Relaxed point defects in InGaAs2 (Pmn21)

Each is one defect in a periodic cell, named by the atoms that it adds and removes. Nearby atoms may have rearranged, and its site needn't be the most stable one. Unless it was free, the lattice is the bulk crystal's, which may come from another functional.

One In vacancy (As32Ga16In15, net moment 0.8 μB), relaxed in r2SCAN+rVV10:
63
Lattice="0 0 -11.7239 8.2709 -8.3065 5.862 -8.2709 -8.3065 -5.862" pbc="T T T"
As -6.352 -7.095 -16.086
In -6.275 -9.413 -14.709
As -4.153 -5.114 -13.304
As -4.189 -9.421 -13.112
Ga -4.186 -11.455 -11.735
Ga 0.002 -11.437 -11.662
In -4.191 -7.212 -11.688
In 0.002 -7.215 -11.711
As -2.104 -11.472 -10.357
As -2.032 -3.223 -10.419
As -2.087 -7.162 -10.146
As 2.091 -7.162 -10.146
As -6.232 -7.24 -10.045
Ga -2.04 -13.37 -8.809
Ga 2.042 -13.37 -8.809
Ga -2.057 -5.111 -8.826
Ga 2.058 -5.109 -8.829
In -2.193 -9.384 -8.75
In 2.199 -9.384 -8.749
In -6.771 -9.493 -8.649
As 0.001 -5.102 -7.455
As 0.001 -13.365 -7.416
As -4.117 -5.06 -7.426
As 4.119 -5.06 -7.429
As -4.406 -9.48 -7.274
As 4.412 -9.481 -7.273
As 0.002 -9.449 -7.246
As 0.002 -1.13 -7.172
Ga -4.147 -11.492 -5.885
Ga 0.001 -11.465 -5.863
Ga 4.148 -11.491 -5.884
In -4.211 -7.231 -5.928
In 0.002 -7.213 -5.87
In 4.213 -7.231 -5.929
Ga 0.001 -3.234 -5.88
In 0 -15.464 -5.813
As -2.063 -11.556 -4.488
As 2.064 -11.555 -4.487
As -2.032 -3.218 -4.47
As 2.037 -3.22 -4.473
As 6.354 -7.095 -4.363
As -2.127 -7.212 -4.329
As 2.13 -7.21 -4.329
In 6.277 -9.412 -2.984
Ga -2.082 -5.169 -2.985
Ga 2.086 -5.169 -2.983
Ga -2.067 -13.473 -2.909
Ga 2.07 -13.47 -2.907
In -2.088 -9.433 -2.93
In 2.091 -9.431 -2.929
As 0.001 -5.141 -1.622
As 4.157 -5.116 -1.579
As 0.001 -13.413 -1.418
As 0.001 -9.46 -1.365
As 4.192 -9.421 -1.386
Ga -0.005 -3.122 -0.183
As 0.001 -15.559 -0.061
Ga 4.19 -11.454 -0.009
In 4.198 -7.213 0.04
As 2.029 -3.221 1.3
As 2.107 -11.472 1.367
As 6.238 -7.247 1.686
In 6.788 -9.501 3.089
